Relaxed surfaces of Mn3AlB (Pm-3m)

Miller indices refer to the conventional cell with roughly a = 3.9 Å. A slab's termination, or an adsorbate's site, needn't be the most stable one. Unless it was free, the lattice is the bulk crystal's, which may come from another functional.

A (100) slab (3 Al, 3 B and 9 Mn atoms, net moment 28.8 μB), relaxed in r2SCAN with the first 5 atoms held:
15
Lattice="4.0261 0 0 0 4.0261 0 0 0 24.3453" pbc="T T F"
Al 0 0 11.166
Mn 2.013 2.013 11.166
Mn 2.013 0 13.179
Mn 0 2.013 13.179
B 2.013 2.013 13.179
Mn 2.013 2.013 7.057
Al 0 0 7.399
B 2.013 2.013 9.132
Mn 2.013 0 9.18
Mn 0 2.013 9.18
Al 0 0 15.128
Mn 2.013 2.013 15.185
Mn 2.013 0 16.996
Mn 0 2.013 16.996
B 2.013 2.013 17.4

A (110) slab (4 Al, 4 B and 12 Mn atoms, net moment 38.9 μB), relaxed in r2SCAN:
20
Lattice="4.0261 0 0 0 5.6938 0 0 0 25.6675" pbc="T T F"
Mn 2.013 1.806 7.464
B 2.013 5.623 8.33
Mn 0 0.083 8.635
Al 0 2.785 8.866
Mn 2.013 4.2 9.843
Mn 2.013 1.263 10.096
B 2.013 2.823 11.378
Al 0 5.638 11.4
Mn 0 2.786 11.517
Mn 2.013 4.311 12.753
Mn 2.013 1.464 12.915
Mn 0 5.633 14.15
Al 0 2.791 14.268
B 2.013 5.67 14.289
Mn 2.013 4.11 15.572
Mn 2.013 1.353 15.825
Al 0 5.632 16.802
Mn 0 2.93 17.033
B 2.013 2.776 17.337
Mn 2.013 4.653 18.204

A (310) slab (18 Al, 18 B and 54 Mn atoms, net moment 174.2 μB), relaxed in r2SCAN:
90
Lattice="8.0522 0 0 0 12.7317 0 0 0 25.7385" pbc="T T F"
Mn 6.039 4.542 7.304
Mn 2.013 10.19 7.256
B 6.039 2.514 7.498
B 2.013 2.616 7.656
Mn 4.035 2.608 7.977
Mn 8.044 2.608 7.977
Al 4.131 8.995 8.15
Al 7.947 8.995 8.15
Mn 2.013 7.234 8.315
Mn 6.039 7.077 8.406
Mn 6.039 0.737 8.588
Mn 2.013 0.783 8.567
B 6.039 11.432 8.857
B 2.013 11.492 8.884
Al 4.056 5.174 9.147
Al 8.022 5.174 9.147
Mn 4.029 11.499 9.155
Mn 8.05 11.499 9.155
Mn 2.013 3.37 9.564
Mn 6.039 3.186 9.674
Mn 6.039 9.614 9.758
Mn 2.013 9.642 9.892
B 2.013 7.673 10.324
Al 4.035 1.279 10.361
Al 8.044 1.279 10.361
Mn 0.001 7.648 10.424
Mn 4.025 7.648 10.424
B 6.039 7.684 10.356
Mn 2.013 5.754 10.908
Mn 2.013 12.101 10.945
Mn 6.039 12.07 10.946
Mn 6.039 5.764 10.985
B 2.013 3.827 11.539
Mn 0.002 3.829 11.574
Mn 4.024 3.829 11.574
B 6.039 3.825 11.575
Al 4.04 10.194 11.643
Al 8.039 10.194 11.643
Mn 2.013 1.915 12.2
Mn 6.039 1.913 12.245
Mn 2.013 8.236 12.271
Mn 6.039 8.277 12.282
Mn 0 0 12.869
B 2.013 0.009 12.874
Mn 4.026 0 12.869
Al 0 6.366 12.869
Al 4.026 6.366 12.869
B 6.039 12.722 12.865
Mn 2.013 4.454 13.457
Mn 6.039 4.496 13.467
Mn 2.013 10.819 13.493
Mn 6.039 10.817 13.539
Al 0.013 2.538 14.096
Al 4.013 2.538 14.096
B 2.013 8.906 14.163
Mn 4.028 8.903 14.164
B 6.039 8.905 14.2
Mn 8.05 8.903 14.164
Mn 6.039 0.631 14.793
Mn 2.013 0.662 14.793
Mn 2.013 6.967 14.754
Mn 6.039 6.978 14.83
Mn 4.027 5.083 15.314
Mn 8.051 5.083 15.314
B 2.013 5.048 15.382
B 6.039 5.059 15.415
Al 0.009 11.453 15.377
Al 4.018 11.453 15.377
Mn 6.039 3.09 15.847
Mn 2.013 3.118 15.981
Mn 2.013 9.545 16.065
Mn 6.039 9.361 16.174
Mn 0.002 1.232 16.583
Mn 4.024 1.232 16.583
Al 0.03 7.558 16.591
Al 3.996 7.558 16.591
B 6.039 1.24 16.854
B 2.013 1.3 16.882
Mn 6.039 11.948 17.171
Mn 2.013 11.994 17.15
Mn 2.013 5.655 17.332
Mn 6.039 5.498 17.423
Al 0.105 3.737 17.588
Al 3.921 3.737 17.588
Mn 0.009 10.123 17.762
Mn 4.018 10.123 17.762
B 6.039 10.116 18.083
B 2.013 10.218 18.24
Mn 2.013 8.19 18.435
Mn 6.039 2.542 18.482

A (221) slab (16 Al, 16 B and 48 Mn atoms, net moment 157.5 μB), relaxed in r2SCAN:
80
Lattice="5.6938 0 0 0 17.0813 0 0 0 25.0163" pbc="T T F"
Mn 2.847 17.075 7.198
Al 0 17.017 7.417
B 2.847 1.992 7.658
Mn 1.5 14.762 7.733
Mn 4.194 14.762 7.733
Mn 1.324 6.679 8.011
Mn 4.37 6.679 8.011
B 0 8.362 8.18
Mn 0 12.153 8.442
Mn 2.847 3.871 8.472
Al 2.847 12.292 8.554
Al 0 3.957 8.652
Mn 1.419 1.555 9.021
Mn 4.274 1.555 9.021
B 0 14.174 8.994
B 2.847 5.817 9.103
Mn 1.338 9.774 9.067
Mn 4.356 9.774 9.067
Al 2.847 16.158 9.787
Mn 0 16.064 9.891
Mn 2.847 7.535 10.167
Al 0 7.578 10.245
B 0 0.969 10.383
B 2.847 9.484 10.448
Mn 1.408 13.727 10.418
Mn 4.286 13.727 10.418
Mn 1.465 5.233 10.557
Mn 4.229 5.233 10.557
Al 0 11.325 11.102
Mn 2.847 11.382 11.091
Mn 0 2.868 11.159
Al 2.847 2.869 11.166
Mn 1.422 0.534 11.777
Mn 4.271 0.534 11.777
B 2.847 13.281 11.791
B 0 4.755 11.89
Mn 1.469 9.114 11.944
Mn 4.225 9.114 11.944
Mn 2.847 15.223 12.327
Al 0 15.181 12.408
Al 2.847 6.645 12.608
Mn 0 6.603 12.689
Mn 1.378 12.712 13.073
Mn 4.316 12.712 13.073
B 2.847 17.071 13.127
Mn 1.425 4.211 13.24
Mn 4.269 4.211 13.24
B 0 8.546 13.225
Al 0 1.876 13.85
Mn 2.847 1.876 13.857
Mn 0 10.444 13.925
Al 2.847 10.501 13.914
Mn 1.382 16.594 14.459
Mn 4.311 16.594 14.459
B 2.847 3.775 14.633
Mn 1.439 8.099 14.598
Mn 4.255 8.099 14.598
B 0 12.342 14.568
Al 2.847 14.248 14.771
Mn 0 14.291 14.849
Mn 2.847 5.762 15.125
Al 0 5.668 15.229
Mn 1.509 12.052 15.95
Mn 4.185 12.052 15.95
B 0 16.009 15.913
Mn 1.428 3.19 15.995
Mn 4.266 3.19 15.995
B 2.847 7.652 16.022
Al 2.847 0.788 16.364
Mn 0 0.874 16.544
Al 0 9.534 16.463
Mn 2.847 9.674 16.574
B 2.847 13.464 16.837
Mn 1.523 15.147 17.005
Mn 4.171 15.147 17.005
Mn 1.347 7.065 17.284
Mn 4.347 7.065 17.284
B 0 2.753 17.358
Al 2.847 4.809 17.599
Mn 0 4.751 17.819

A (100) slab (12 Al, 12 B and 36 Mn atoms, net moment 113.3 μB), relaxed in r2SCAN:
60
Lattice="4.0261 0 0 0 16.1044 0 0 0 26.3583" pbc="T T F"
Mn 2.013 14.759 7.062
Mn 2.013 1.946 7.235
Al 0 0.219 7.56
Al 0 3.776 7.622
B 2.013 6.021 8.939
B 2.013 10.017 8.87
B 2.013 14.066 9.017
Mn 2.013 4.031 9.17
Mn 0 14.192 9.245
B 2.013 2.022 9.286
Mn 0 5.975 9.288
Mn 2.013 8.008 9.337
Mn 0 9.995 9.289
Mn 2.013 12.035 9.261
Mn 2.013 0.017 9.419
Mn 0 1.975 9.479
Mn 2.013 5.951 11.147
Mn 2.013 10.042 11.079
Al 0 12.084 11.133
Mn 2.013 14.065 11.144
Al 0 7.996 11.168
Mn 2.013 2.076 11.302
Al 0 3.999 11.255
Al 0 16.078 11.293
Mn 2.013 8.019 13.113
B 2.013 10.037 13.069
Mn 0 10.06 13.101
Mn 2.013 12.056 13.057
Mn 0 6.001 13.171
B 2.013 6.008 13.179
Mn 0 14.053 13.187
B 2.013 14.061 13.179
Mn 2.013 16.071 13.245
Mn 0 2.008 13.257
B 2.013 1.984 13.29
Mn 2.013 4.004 13.302
Al 0 8.026 15.065
Mn 2.013 10.129 15.056
Al 0 12.051 15.104
Al 0 4.031 15.226
Mn 2.013 6.013 15.214
Mn 2.013 14.004 15.211
Al 0 16.048 15.19
Mn 2.013 1.99 15.279
Mn 2.013 8.069 16.939
Mn 0 10.028 16.88
Mn 2.013 16.06 17.022
Mn 0 1.943 17.07
Mn 2.013 3.983 17.097
Mn 0 6.14 17.113
B 2.013 10.074 17.072
Mn 0 14.027 17.07
Mn 2.013 12.083 17.188
B 2.013 6.014 17.341
B 2.013 14.073 17.419
B 2.013 1.965 17.489
Al 0 11.828 18.736
Al 0 8.271 18.798
Mn 2.013 9.998 19.123
Mn 2.013 6.707 19.296
